Relaxed structures: amorphous Zr64Y36 oxynitride with 20% N

A learned potential made each cell by melting and quenching, and DFT then relaxed it at 0 K.

A cell of the glass, with its volume free (N12O51Y14Zr24), relaxed in r2SCAN+rVV10:
101
Lattice="11.13 0 0 0 11.13 0 0 0 11.13" pbc="T T T"
N 2.54 5.471 0.056
Zr 2.665 10.184 0.158
Zr 8.73 10.076 0.307
N 9.699 8.319 0.366
O 1.593 8.455 0.547
O 7.961 1.527 0.649
O 8.027 5.503 0.55
O 3.912 0.811 0.771
Zr 6 8.368 0.965
O 2.021 3.013 1.079
O 4.119 8.977 1.08
Zr 6.124 0.829 1.375
Zr 3.862 3.917 1.389
Zr 0.337 4.16 1.364
N 11.018 6.115 1.464
Y 2.995 7.032 1.498
O 1.464 10.944 1.512
O 5.7 2.9 1.638
Y 7.848 3.567 1.581
Zr 9.078 6.8 1.686
O 7.015 10.118 1.805
O 9.965 2.939 1.877
O 9.61 10.581 2.139
Y 0.297 9.192 2.207
N 7 7.45 2.57
N 4.219 5.55 2.745
Y 2.645 1.007 2.939
Zr 9.668 1.263 3.083
O 7.617 1.665 3.132
O 1.558 7.427 3.134
O 5.12 0.628 3.156
O 3.632 3.037 3.306
O 9.836 7.996 3.339
O 0.917 4.466 3.447
O 9.322 5.4 3.405
O 6.943 4.248 3.569
O 0.546 1.587 3.699
Y 8.054 9.301 3.737
Zr 5.988 6.106 3.759
Zr 5.711 2.486 4.039
O 4.17 9.204 3.977
Zr 11.064 6.355 4.064
O 1.352 9.745 4.126
Zr 3.362 4.65 4.693
Zr 2.738 8.1 4.664
O 9.503 2.562 4.766
O 9.592 10.865 4.804
O 3.429 0.83 4.941
Zr 0.356 3.234 4.918
Zr 8.557 4.511 5.099
Zr 5.062 10.648 5.116
O 1.915 6.136 5.246
O 4.509 6.71 5.195
O 6.319 1.147 5.448
N 4.981 3.829 5.574
O 7.224 6.064 5.562
N 6.647 9.168 5.568
O 10.621 7.738 5.806
Zr 0.215 9.969 5.786
O 2.087 3.323 5.853
N 10.45 4.9 5.955
Y 8.384 1.025 6.265
O 1.916 8.552 6.442
O 7.776 3.266 6.5
Zr 6.022 7.488 6.647
Y 3.094 1.635 6.842
N 1.356 0.023 7.026
O 4.268 10.655 7.031
Y 1.063 6.501 7.194
Zr 6.049 3.767 7.461
Zr 9.31 8.037 7.459
N 10.087 9.882 7.597
O 7.433 0.319 8.023
O 9.956 1.944 8.033
O 4.519 8.228 7.969
O 4.948 2.228 8.111
O 5.513 5.605 8.13
N 7.44 7.761 8.133
Zr 2.698 9.604 8.062
Y 9.79 4.136 8.293
O 2.291 4.991 8.327
Zr 11.095 0.224 8.634
O 10.304 6.567 8.558
Y 6.044 9.969 8.667
O 1.983 7.703 8.92
O 2.33 1.885 9.141
N 7.717 3.946 9.069
Y 3.802 6.456 9.282
Y 8.033 1.667 9.59
O 1.386 10.259 9.639
O 3.936 10.474 9.595
Y 7.154 6.071 9.705
Zr 4.256 1.51 9.926
Zr 2.039 3.817 9.908
O 9.653 0.137 10.16
O 6.087 0.721 10.336
O 0.034 4.112 10.265
O 4.145 3.456 10.491
Y 0.345 7.074 10.537
O 7.027 9.168 10.551
O 5.357 6.817 10.884

A cell of the glass, with its volume free (N13O50Y13Zr25), relaxed in r2SCAN+rVV10:
101
Lattice="11.0609 0 0 0 11.0609 0 0 0 11.0609" pbc="T T T"
O 7.127 1.838 0.179
Zr 10.181 1.638 0.34
O 0.943 2.66 0.368
N 2.327 5.156 0.511
N 2.694 9.82 0.651
N 5.919 9.033 0.82
O 8.929 8.917 0.949
Zr 7.3 10.812 0.895
O 0.435 0.097 1.009
N 8.073 6.357 1.08
Zr 10.061 7.036 1.063
Y 2.205 7.501 1.263
Zr 5.338 2.398 1.382
O 9.452 3.214 1.434
O 3.331 1.957 1.496
N 8.973 0.532 1.664
O 6.678 3.971 1.675
O 5.365 6.491 1.781
Zr 1.408 4.084 1.984
Zr 2.187 0.338 2.095
O 11.018 5.459 2.068
O 6.271 0.799 2.346
O 0.214 7.977 2.464
Y 10.261 9.995 2.61
Zr 7.094 5.732 2.783
Zr 5.329 8.394 2.767
Y 8.205 2.263 2.914
O 3.832 10.575 3.151
N 3.442 7.882 3.333
N 1.406 2.249 3.367
O 4.983 2.702 3.485
O 1.234 10.357 3.538
N 2.424 4.918 3.717
O 8.794 6.5 3.774
Y 11.06 6.433 4.114
Zr 5.363 0.29 4.222
O 7.33 4.177 4.201
O 5.851 6.871 4.241
N 6.655 9.679 4.2
O 9.619 1.242 4.362
Zr 3.056 2.98 4.376
Zr 3.843 6.191 4.631
Zr 2.64 9.408 4.63
O 9.723 9.445 4.675
O 10.352 4.393 4.825
Zr 11.052 2.587 4.936
O 7.048 1.34 4.973
O 1.296 7.943 5.183
Zr 8.327 10.72 5.333
Zr 5.998 3.14 5.362
O 4.309 1.488 5.596
O 4.384 9.999 5.688
N 4.362 4.333 5.806
Y 8.505 5.603 5.786
O 1.86 2.728 6.096
Y 5.929 8.412 6.121
O 3.805 7.312 6.303
Zr 0.037 9.11 6.289
N 1.746 10.537 6.403
O 10.059 7.243 6.466
O 7.257 3.891 6.761
O 10.271 2.396 6.872
O 6.839 6.6 6.898
O 7.431 9.809 6.946
O 9.888 10.703 6.97
Zr 3.562 0.011 7.292
Zr 3.268 3.52 7.502
Y 0.537 1.006 7.838
O 9.31 5.113 7.877
Zr 8.799 3.112 8.002
O 7.771 1.272 8.141
N 4.369 1.954 8.23
Zr 6.117 5.245 8.155
Y 2.796 7.328 8.287
O 0.567 8.621 8.251
O 1.078 5.975 8.45
O 4.222 9.466 8.409
O 4.037 5.23 8.544
Zr 10.288 6.883 8.53
Zr 8.572 10.324 8.591
O 1.724 2.985 8.765
O 2.195 0.2 9.095
O 7.026 3.596 9.203
O 8.813 8.338 9.243
Zr 6.164 1.676 9.414
O 10.234 0.225 9.604
O 9.752 3.017 9.8
N 6.449 6.232 9.845
O 7.077 10.545 9.908
Y 0.672 4.471 10.009
Y 2.971 1.931 10.322
Y 0.822 9.819 10.283
O 9.945 5.792 10.355
O 3.566 7.577 10.371
Zr 4.333 9.611 10.561
O 4.844 0.601 10.743
O 4.78 3.293 10.69
Zr 7.353 7.766 10.835
O 0.499 7.769 10.878
Y 8.15 4.36 10.999
Y 4.486 5.529 10.968

A cell of the glass, with its volume free (N12O49Y14Zr23), relaxed in r2SCAN+rVV10:
98
Lattice="11.0105 0 0 0 11.0105 0 0 0 11.0105" pbc="T T T"
O 10.946 2.695 0.045
Zr 2.617 9.001 0.38
O 9.04 9.41 0.383
N 2.574 4.842 0.541
O 5.4 4.743 0.736
O 10.883 5.727 0.793
Zr 3.797 3.096 0.931
N 5.293 1.52 1.049
Zr 7.194 2.143 1.002
Y 7.2 8.155 1.043
O 2.202 1.978 1.108
O 0.929 8.037 1.236
Zr 8.884 5.157 1.444
N 3.527 7.226 1.464
N 0.362 0.055 1.558
Zr 1.636 6.113 1.927
O 7.572 0.327 1.974
Zr 9.496 10.403 2.166
O 3.374 9.981 2.284
Y 0.433 2.593 2.361
O 7.387 6.316 2.385
Zr 5.444 10.884 2.356
N 7.403 3.563 2.662
O 9.983 4.225 2.825
Zr 5.861 4.855 2.758
O 8.697 8.653 2.764
O 5.94 8.898 2.844
O 4.313 3.565 2.921
O 1.648 4.317 3.098
Zr 1.568 10.698 3.18
O 9.657 1.422 3.428
Y 3.926 8.137 3.666
O 1.805 1.503 3.829
O 10.683 9.938 3.926
O 1.641 6.764 3.954
O 5.266 0.736 4.11
Zr 8.825 3.271 4.243
O 5.376 6.361 4.216
Y 7.466 7.759 4.287
O 2.219 9.345 4.646
Y 3.793 2.317 4.658
Zr 1.319 4.812 5.008
Zr 9.339 0.17 5.126
Y 0.435 8.113 5.218
N 10.682 3.705 5.387
O 4.739 9.372 5.466
O 7.966 9.703 5.538
O 7.9 1.627 5.582
O 7.935 4.575 5.555
O 9.405 7.369 5.695
O 5.091 3.863 5.791
O 2.465 3.603 6.139
O 2.931 0.895 6.232
Zr 5.363 5.904 6.245
Y 6.148 10.829 6.313
N 10.652 0.302 6.495
O 6.667 7.339 6.466
Zr 3.125 9.993 6.469
O 0.806 6.187 6.552
O 3.669 6.798 6.675
Y 0.86 2.119 6.83
Y 6.9 3.078 6.896
Y 9.723 5.12 6.962
O 1.558 8.787 7.196
Zr 8.389 8.275 7.32
O 5.425 1.646 7.604
Y 3.926 3.474 7.925
Zr 2.111 6.905 8.035
O 5.788 4.832 8.141
O 4.327 10.103 8.126
N 7.045 9.689 8.151
O 8.326 3.806 8.311
O 8.433 6.417 8.265
Y 0.211 10.229 8.317
O 10.872 3.559 8.377
O 1.469 1.129 8.73
O 2.826 5.194 8.881
N 9.599 8.847 8.856
Zr 5.476 8.71 9.137
O 0.511 6.656 9.324
Zr 7.391 5.357 9.544
O 10.021 0.57 9.695
Zr 9.337 2.554 9.656
O 3.362 7.845 9.697
Y 5.005 0.781 9.753
Zr 8.177 10.431 9.779
O 3.966 2.722 9.913
N 7.506 1.402 10.025
Y 0.9 4.563 10.102
O 5.988 6.88 10.087
O 0.931 9.514 10.266
Zr 10.455 7.86 10.615
Zr 1.206 0.81 10.732
N 6.079 9.723 10.727
O 3.097 10.843 10.715
N 8.287 3.936 10.946
Zr 4.036 6.093 10.852
O 8.607 6.72 10.975

A cell of the glass, with its volume free (N13O50Y13Zr25), relaxed in r2SCAN+rVV10:
101
Lattice="11.0198 0 0 0 11.0198 0 0 0 11.0198" pbc="T T T"
Zr 9.434 0.062 0.074
Zr 4.941 2.697 0.105
Zr 4.73 6.512 0.091
N 8.782 4.003 0.338
O 2.306 0.165 0.488
Y 1.145 2.399 0.535
N 9.896 6.766 0.595
N 10.878 9.584 0.563
O 7.908 1.569 0.849
O 4.573 4.55 0.824
Zr 1.928 9.123 1.01
N 8.148 9.913 1.193
Y 7.936 5.955 1.341
O 6.055 7.537 1.265
O 10.426 1.295 1.357
Y 0.847 5.991 1.642
O 3.349 6.633 1.802
O 5.324 10.286 1.819
O 5.323 1.937 1.991
Zr 9.075 2.842 2.106
O 10.992 3.76 2.095
O 2.603 2.874 2.208
Zr 9.758 8.705 2.188
Zr 7.035 0.137 2.398
Y 3.484 0.628 2.575
O 0.778 8.017 2.606
O 2.956 9.463 2.804
Zr 3.704 4.907 2.871
Y 5.031 8.369 3.035
O 8.381 4.543 3.092
O 8.506 7.379 3.103
O 5.679 4.694 3.248
O 7.551 1.809 3.588
O 1.703 5.049 3.596
Zr 1.047 3.085 3.697
N 9.556 9.878 3.894
O 1.678 1.082 4.001
Zr 5.649 2.757 4.009
O 10.151 2.139 4.113
O 6.695 9.921 4.111
N 6.296 7.142 4.52
Y 2.048 8.239 4.529
Zr 10.872 0.185 4.643
N 4.646 1.002 4.593
O 3.678 3.579 4.641
Zr 7.355 5.407 4.615
O 3.68 6.556 4.575
Zr 8.107 8.444 4.899
O 4.199 9.123 5.343
N 6.734 3.608 5.607
O 0.788 6.738 5.581
Y 8.427 2.111 5.708
O 8.77 6.451 5.672
O 1.167 9.948 5.667
O 1.075 3.159 5.803
Zr 5.462 10.658 5.807
Y 2.318 5.205 5.937
Y 2.986 1.862 6.046
Zr 5.079 7.431 6.157
O 10.192 0.689 6.532
O 6.752 8.785 6.561
O 9.596 8.786 6.576
O 7.142 0.634 6.717
Zr 10.371 6.895 6.926
O 3.253 7.049 7.176
O 6.225 6.041 7.273
O 3.511 3.849 7.391
N 4.356 0.782 7.517
Y 5.656 4.018 7.508
Zr 0.602 10.072 7.634
Zr 11.017 2.673 7.71
O 8.985 3.076 7.753
O 1.507 1.173 7.936
Y 8.33 10.035 7.916
N 0.742 4.607 8.081
N 0.592 8.018 8.277
Zr 6.066 0.917 8.612
O 9.262 6.286 8.609
O 2.408 9.83 8.644
O 6.302 10.029 8.779
Zr 7.2 6.896 8.908
Zr 2.592 7.811 8.997
O 10.259 10.263 9.127
Zr 2.461 4.306 9.202
Zr 3.099 0.601 9.379
O 8.179 0.729 9.443
N 6.233 2.931 9.448
O 5.423 7.692 9.444
O 3.431 5.964 9.603
O 8.254 8.506 9.619
O 10.632 2.533 9.751
Zr 8.274 2.728 9.884
Y 10.358 4.974 9.997
N 3.071 2.555 10.141
Zr 10.397 8.184 10.104
O 4.94 0.602 10.366
O 6.726 5.737 10.405
O 1.348 7.499 10.761
Y 5.98 9.413 10.822
O 1.285 4.611 10.93
O 3.636 8.595 10.882

A cell of the glass, with its volume free (N12O49Y14Zr23), relaxed in r2SCAN+rVV10:
98
Lattice="10.9845 0 0 0 10.9845 0 0 0 10.9845" pbc="T T T"
Y 1.909 1.474 0.254
Zr 9.218 2.299 0.463
N 10.56 9.516 0.519
Zr 3.928 9.816 0.657
O 4.994 5.528 0.931
O 8.098 0.663 1.287
O 10.908 1.457 1.347
Zr 9.943 5.411 1.375
Y 6.547 7.206 1.417
O 7.895 5.528 1.56
Zr 1.084 8.904 1.634
O 2.22 10.711 1.741
O 4.864 0.08 1.913
O 6.005 3.241 1.931
O 3.257 8.231 2.007
N 2.874 2.438 2.142
O 0.657 4.541 2.079
O 0.264 7.062 2.245
O 9.187 3.408 2.316
Zr 4.149 3.94 2.544
Y 9.611 10.714 2.628
Y 6.495 1.196 2.782
O 8.579 8.624 2.867
O 3.273 5.765 3.045
Y 0.443 2.643 3.144
Zr 3.271 0.646 3.301
Zr 1.374 5.765 3.525
O 0.278 9.522 3.546
O 6.338 7.053 3.669
Y 7.842 4.597 3.792
O 9.686 5.797 3.972
Y 4.149 7.686 3.96
O 7.852 0.005 4.112
O 5.36 9.466 4.105
O 10.234 1.119 4.238
Zr 10.207 7.813 4.2
O 7.067 2.615 4.425
Zr 7.287 8.9 4.432
O 4.921 1.088 4.55
O 1.848 1.459 4.484
O 4.225 3.622 4.51
O 1.106 4.122 4.737
O 2.947 10.026 4.906
N 0.968 7.013 5.181
Zr 8.659 1.621 5.465
Y 0.748 10.725 5.53
O 9.207 3.56 5.632
N 9.026 8.57 5.66
Zr 5.578 2.734 5.935
Zr 4.754 10.416 5.93
Y 2.464 3.016 6.033
O 4.224 6.882 6.027
Y 10.679 5.128 6.146
O 6.683 4.687 6.29
O 6.636 9.735 6.325
N 9.744 0.451 6.901
O 1.525 1.22 7.041
O 4.259 4.016 7.149
Y 2.292 7.546 7.112
N 4.413 1.225 7.23
N 7.124 2.017 7.202
Zr 5.39 5.913 7.269
Zr 8.502 9.817 7.263
O 1.555 4.743 7.514
O 1.301 9.514 7.504
N 4.002 9.376 7.681
Y 8.182 3.855 8.014
O 9.555 5.755 7.966
O 6.711 7.435 7.975
O 10.359 3.364 8.188
Zr 2.815 0.028 8.272
Zr 10.884 1.442 8.395
Zr 5.958 1.424 8.817
O 4.045 6.116 8.84
O 0.994 7.102 8.813
N 9.394 8.853 8.816
Zr 5.611 8.898 8.907
Zr 3.24 4.033 9.016
N 6.813 10.539 9.052
O 1.845 2.561 9.306
Zr 0.276 5.105 9.303
Zr 8.476 6.993 9.279
O 7.107 5.274 9.422
O 1.09 0.053 9.534
Zr 0.405 8.993 9.502
O 9.608 1.024 9.899
N 4.824 3.087 9.906
O 3.735 0.216 10.118
O 7.532 2.679 10.135
O 2.042 5.051 10.387
O 10.065 6.435 10.555
Y 8.48 10.099 10.597
O 10.198 3.981 10.803
O 7.717 8.043 10.815
N 5.039 8.354 10.819
O 2.119 8.663 10.766
Zr 6.212 4.09 10.914
Y 3.361 6.764 10.944

A cell of the glass, with its volume free (N13O50Y13Zr25), relaxed in r2SCAN+rVV10:
101
Lattice="11.2674 0 0 0 11.2674 0 0 0 11.2674" pbc="T T T"
Zr 8.248 10.234 0.037
N 4.138 1.414 0.075
O 10.536 2.425 0.158
O 8.562 4.337 0.325
Zr 8.063 6.187 0.585
O 2.647 6.304 1.041
Y 5.943 0.764 1.113
Zr 4.726 5.775 1.131
O 0.535 8.313 1.095
N 6.597 9.711 1.103
Y 11.108 0.799 1.455
O 4.622 7.929 1.49
O 1.637 3.972 1.586
Y 10.511 4.023 1.623
O 2.912 10.109 1.588
O 2.016 1.167 1.689
O 9.578 10.333 1.652
Y 3.56 2.853 1.792
Zr 2.466 8.166 1.752
O 6.61 5.938 2.017
O 9.243 7.237 2.125
O 5.874 2.408 2.553
Zr 10.541 8.862 2.578
O 10.649 2.264 2.943
N 4.165 4.818 2.877
Zr 5.787 9.125 2.962
N 4.908 10.982 3.145
Zr 2.744 0.062 3.238
Zr 2.023 5.385 3.176
O 11.232 5.491 3.246
O 0.672 10.533 3.213
O 8.749 4.322 3.269
Y 6.465 4.481 3.61
N 2.219 7.431 3.584
Zr 9.374 6.111 3.938
O 3.421 1.971 4.016
O 7.304 8.999 4.249
Zr 5.595 1.276 4.311
O 7.55 0.962 4.467
O 4.856 8.077 4.55
Y 9.288 2.35 4.568
N 10.501 8.709 4.661
O 7.463 6.166 4.802
O 5.582 3.25 5.244
O 2.397 10.746 5.196
Zr 0.309 10.462 5.289
O 10.178 0.501 5.352
N 2.476 5.11 5.384
Zr 3.228 7.109 5.439
Zr 3.593 3.428 5.704
Y 8.355 10.424 5.686
O 10.161 6.053 5.776
Zr 6.446 7.589 5.828
O 8.285 3.516 6.081
O 4.881 0.844 6.26
Zr 10.982 7.745 6.557
O 2.273 2.255 6.674
O 4.857 6.551 6.69
N 1.836 7.716 6.85
Zr 3.047 0.245 7.003
N 6.989 9.183 6.996
Y 6.607 2.56 7.224
O 7.539 0.546 7.301
O 0.926 11.235 7.289
Y 9.069 4.962 7.446
N 9.936 9.349 7.373
O 11.025 3.72 7.517
Y 1.318 5.275 7.689
O 7.507 6.655 7.697
O 3.988 9.888 7.736
O 4.584 3.781 7.754
Zr 6.04 10.736 8.086
Zr 0.797 2.175 8.249
O 10.691 6.527 8.228
Zr 8.294 8.437 8.525
Y 5.687 5.646 8.694
Zr 2.835 8.314 8.695
O 7.54 3.908 8.764
O 10.324 1.25 8.89
O 5.512 1.362 8.879
Zr 11.011 10.559 8.931
O 2.665 0.946 9.019
N 1.918 3.572 9.273
O 4.516 7.401 9.322
O 1.101 9.062 9.361
O 1.926 6.483 9.508
Zr 3.963 2.634 9.578
N 6.9 9.606 9.669
O 9.679 9.486 10.038
Y 8.847 2.569 10.2
O 8.804 7.173 10.266
Y 11.082 7.411 10.319
O 3.688 9.564 10.426
O 0.669 0.002 10.753
Zr 5.441 8.57 10.83
Zr 1.897 4.872 10.907
O 6.256 6.575 10.854
N 4.131 4.285 11
Zr 2.662 11.261 11.074
O 7.849 0.901 11.238
O 11.244 5.461 11.235
